Relaxed structures from a DFT study of gaseous SnI; name: tin monoiodide

They can include metastable forms and fragments. An ion may have rearranged or come apart. Learned potentials proposed many of the starting structures.

The neutral form of SnI (1 I and 1 Sn atoms, doublet), relaxed in ωB97X-D3(BJ):
2
pbc="F F F"
Sn 0.126 1.319 -0.137
I -0.126 -1.319 0.137

The cation of SnI (1 I and 1 Sn atoms, charge +1, singlet), relaxed in ωB97X-D3(BJ):
2
pbc="F F F"
Sn 0.107 1.262 -0.136
I -0.107 -1.262 0.136

The anion of SnI (1 I and 1 Sn atoms, charge -1, triplet), relaxed in ωB97X-D3(BJ):
2
pbc="F F F"
Sn 0.094 1.4 -0.172
I -0.094 -1.4 0.172
